Relaxed structures: Fm-3m Cu(110) on Pbcn Rh2S3(010)

6 cells of Cu(110) on 1 of Rh2S3(010), with [1-1-1] along [001]; the film is strained by −0.6% and −2.9% in the plane and +1.9% along its normal. The learned potential PET-MAD placed the film on the substrate, for up to three pairs of terminations. DFT then relaxed up to 6 Å on each side of the interface, with the rest of the substrate held and the rest of the film rigid, and the same atoms of each slab alone.

The interface (60 Cu, 32 Rh and 48 S atoms), relaxed in r2SCAN+rVV10:
140
Lattice="6.1446 0 0 0 8.4855 0 0 0 50.4" pbc="T T F"
S 4.603 4.238 7.323
S 5.446 1.278 7.622
S 3.763 7.214 7.622
Rh 0.117 3.323 8.506
Rh 2.957 5.171 8.504
Rh 5.911 7.604 8.548
Rh 3.307 0.881 8.555
S 2.388 2.952 9.2
S 0.684 5.534 9.199
S 1.536 8.483 9.666
S 4.61 0.002 10.223
S 5.511 2.968 10.605
S 3.707 5.517 10.607
Rh 0.196 0.914 11.42
Rh 3.252 3.329 11.392
Rh 5.965 5.153 11.394
Rh 2.878 7.57 11.422
S 2.425 1.285 12.253
S 0.647 7.2 12.253
S 1.536 4.243 12.623
S 4.608 4.243 13.2
S 5.49 1.288 13.565
S 3.727 7.198 13.565
Rh 3.273 0.906 14.4
Rh 0.201 3.337 14.417
Rh 2.872 5.148 14.417
Rh 5.944 7.58 14.4
S 2.418 2.955 15.252
S 0.655 5.53 15.252
S 1.536 0 15.617
S 4.608 0 16.194
S 5.49 2.955 16.56
S 3.727 5.53 16.56
Rh 0.201 0.906 17.411
Rh 3.273 3.337 17.395
Rh 5.944 5.148 17.395
Rh 2.872 7.58 17.411
S 2.418 1.288 18.247
S 0.655 7.198 18.247
S 1.536 4.243 18.612
S 4.608 4.243 19.189
S 5.49 1.288 19.554
S 3.727 7.198 19.554
Rh 3.273 0.906 20.39
Rh 0.201 3.337 20.406
Rh 2.872 5.148 20.406
Rh 5.944 7.58 20.39
S 2.418 2.955 21.241
S 0.655 5.53 21.241
S 1.536 0 21.607
S 4.608 0 22.184
S 5.49 2.955 22.549
S 3.727 5.53 22.549
Rh 0.201 0.906 23.401
Rh 3.273 3.337 23.385
Rh 5.944 5.148 23.385
Rh 2.872 7.58 23.401
S 2.418 1.288 24.236
S 0.655 7.198 24.236
S 1.536 4.243 24.601
S 4.608 4.243 25.178
S 5.495 1.285 25.541
S 3.722 7.201 25.541
Rh 3.273 0.911 26.371
Rh 0.188 3.329 26.407
Rh 2.885 5.157 26.407
Rh 5.944 7.575 26.371
S 2.435 2.974 27.224
S 0.637 5.512 27.224
S 1.536 0 27.552
S 4.608 0 28.163
S 5.473 2.942 28.581
S 3.744 5.544 28.581
Rh 3.301 3.419 29.346
Rh 5.915 5.067 29.346
Rh 0.181 0.927 29.354
Rh 2.891 7.559 29.354
S 2.463 1.304 30.067
S 0.608 7.182 30.067
S 1.536 4.243 30.674
Cu 5.514 3.459 31.574
Cu 3.703 5.03 31.571
Cu 3.581 0.648 31.827
Cu 1.386 2.058 31.835
Cu 1.685 6.428 31.836
Cu 5.633 7.838 31.826
Cu 3.591 2.844 32.997
Cu 1.536 4.243 33.029
Cu 5.625 5.643 32.998
Cu 5.582 1.418 33.079
Cu 3.633 7.069 33.08
Cu 1.535 0.001 33.151
Cu 1.542 2.136 34.331
Cu 5.632 3.545 34.279
Cu 3.583 4.942 34.279
Cu 1.529 6.351 34.332
Cu 3.582 0.72 34.356
Cu 5.633 7.768 34.356
Cu 1.535 0.001 35.638
Cu 5.643 1.421 35.621
Cu 3.597 2.844 35.597
Cu 1.535 4.244 35.586
Cu 5.618 5.643 35.597
Cu 3.572 7.066 35.621
Cu 3.589 0.715 36.881
Cu 1.545 2.129 36.884
Cu 5.635 3.537 36.873
Cu 3.58 4.95 36.873
Cu 1.525 6.358 36.884
Cu 5.626 7.772 36.882
Cu 1.535 0.001 38.155
Cu 5.632 1.415 38.155
Cu 3.583 2.829 38.155
Cu 1.535 4.244 38.155
Cu 5.632 5.658 38.155
Cu 3.583 7.072 38.155
Cu 3.583 0.708 39.416
Cu 1.535 2.122 39.416
Cu 5.631 3.536 39.416
Cu 3.583 4.95 39.416
Cu 1.535 6.365 39.416
Cu 5.631 7.779 39.416
Cu 5.635 1.413 40.677
Cu 3.587 2.827 40.677
Cu 1.539 4.241 40.677
Cu 5.635 5.655 40.677
Cu 3.587 7.07 40.677
Cu 1.539 8.484 40.677
Cu 3.585 0.707 41.981
Cu 1.537 2.121 41.981
Cu 5.633 3.535 41.981
Cu 3.585 4.949 41.981
Cu 1.537 6.364 41.981
Cu 5.633 7.778 41.981
Cu 1.535 0 43.158
Cu 5.631 1.414 43.158
Cu 3.583 2.828 43.158
Cu 1.535 4.243 43.158
Cu 5.631 5.657 43.158
Cu 3.583 7.071 43.158

The slab of Pbcn Rh2S3(010) alone (32 Rh and 48 S atoms), relaxed in r2SCAN+rVV10:
80
Lattice="6.1446 0 0 0 8.4855 0 0 0 38.4" pbc="T T F"
S 4.603 4.238 7.625
S 5.446 1.278 7.924
S 3.763 7.214 7.923
Rh 0.117 3.323 8.808
Rh 2.957 5.171 8.806
Rh 5.911 7.604 8.85
Rh 3.307 0.881 8.856
S 2.388 2.952 9.501
S 0.684 5.534 9.501
S 1.536 8.483 9.968
S 4.61 0.002 10.525
S 5.511 2.968 10.906
S 3.707 5.517 10.909
Rh 0.196 0.914 11.722
Rh 3.252 3.329 11.694
Rh 5.965 5.153 11.695
Rh 2.878 7.57 11.723
S 2.425 1.285 12.555
S 0.647 7.2 12.555
S 1.536 4.243 12.924
S 4.608 4.243 13.501
S 5.49 1.288 13.867
S 3.727 7.198 13.867
Rh 3.273 0.906 14.702
Rh 0.201 3.337 14.718
Rh 2.872 5.148 14.718
Rh 5.944 7.58 14.702
S 2.418 2.955 15.554
S 0.655 5.53 15.554
S 1.536 0 15.919
S 4.608 0 16.496
S 5.49 2.955 16.861
S 3.727 5.53 16.861
Rh 0.201 0.906 17.713
Rh 3.273 3.337 17.697
Rh 5.944 5.148 17.697
Rh 2.872 7.58 17.713
S 2.418 1.288 18.548
S 0.655 7.198 18.548
S 1.536 4.243 18.914
S 4.608 4.243 19.491
S 5.49 1.288 19.856
S 3.727 7.198 19.856
Rh 3.273 0.906 20.692
Rh 0.201 3.337 20.707
Rh 2.872 5.148 20.707
Rh 5.944 7.58 20.692
S 2.418 2.955 21.543
S 0.655 5.53 21.543
S 1.536 0 21.908
S 4.608 0 22.485
S 5.49 2.955 22.851
S 3.727 5.53 22.851
Rh 0.201 0.906 23.702
Rh 3.273 3.337 23.686
Rh 5.944 5.148 23.686
Rh 2.872 7.58 23.702
S 2.418 1.288 24.538
S 0.655 7.198 24.538
S 1.536 4.243 24.903
S 4.608 4.243 25.48
S 5.491 1.289 25.853
S 3.725 7.197 25.853
Rh 3.26 0.909 26.696
Rh 0.183 3.34 26.709
Rh 2.89 5.146 26.709
Rh 5.956 7.577 26.696
S 2.442 2.968 27.527
S 0.63 5.518 27.527
S 1.536 0 27.92
S 4.608 0 28.454
S 5.481 2.961 28.889
S 3.736 5.525 28.889
Rh 0.269 0.878 29.565
Rh 3.169 3.315 29.627
Rh 6.048 5.171 29.628
Rh 2.801 7.607 29.565
S 2.382 1.281 30.554
S 0.69 7.204 30.555
S 1.535 4.241 30.835

The strained slab of Fm-3m Cu(110) alone (60 Cu atoms), relaxed in r2SCAN+rVV10:
60
Lattice="6.1446 0 0 0 8.4855 0 0 0 25.6" pbc="T T F"
Cu 3.58 0.708 7.114
Cu 1.531 2.122 7.113
Cu 5.628 3.537 7.114
Cu 3.581 4.952 7.114
Cu 1.533 6.366 7.113
Cu 5.629 7.78 7.114
Cu 1.532 0.001 8.291
Cu 5.628 1.415 8.29
Cu 3.58 2.829 8.289
Cu 1.533 4.244 8.288
Cu 5.63 5.659 8.289
Cu 3.581 7.073 8.29
Cu 3.581 0.709 9.62
Cu 1.533 2.123 9.619
Cu 5.629 3.537 9.619
Cu 3.581 4.951 9.619
Cu 1.533 6.365 9.619
Cu 5.629 7.78 9.62
Cu 1.533 0.002 10.885
Cu 5.63 1.416 10.885
Cu 3.581 2.83 10.885
Cu 1.533 4.244 10.885
Cu 5.629 5.659 10.885
Cu 3.581 7.073 10.885
Cu 3.581 0.709 12.165
Cu 1.533 2.123 12.165
Cu 5.63 3.537 12.165
Cu 3.581 4.951 12.165
Cu 1.533 6.366 12.165
Cu 5.63 7.78 12.165
Cu 1.533 0.002 13.435
Cu 5.63 1.416 13.435
Cu 3.582 2.83 13.435
Cu 1.533 4.245 13.435
Cu 5.63 5.659 13.435
Cu 3.582 7.073 13.435
Cu 3.581 0.709 14.695
Cu 1.533 2.123 14.695
Cu 5.629 3.537 14.695
Cu 3.581 4.951 14.695
Cu 1.533 6.365 14.695
Cu 5.629 7.78 14.695
Cu 1.537 -0.001 15.957
Cu 5.633 1.413 15.957
Cu 3.585 2.828 15.957
Cu 1.537 4.242 15.957
Cu 5.633 5.656 15.957
Cu 3.585 7.07 15.957
Cu 3.583 0.708 17.262
Cu 1.535 2.122 17.262
Cu 5.631 3.536 17.262
Cu 3.583 4.95 17.262
Cu 1.535 6.365 17.262
Cu 5.631 7.779 17.262
Cu 1.533 0.001 18.438
Cu 5.63 1.415 18.438
Cu 3.582 2.829 18.438
Cu 1.533 4.243 18.438
Cu 5.63 5.658 18.438
Cu 3.582 7.072 18.438
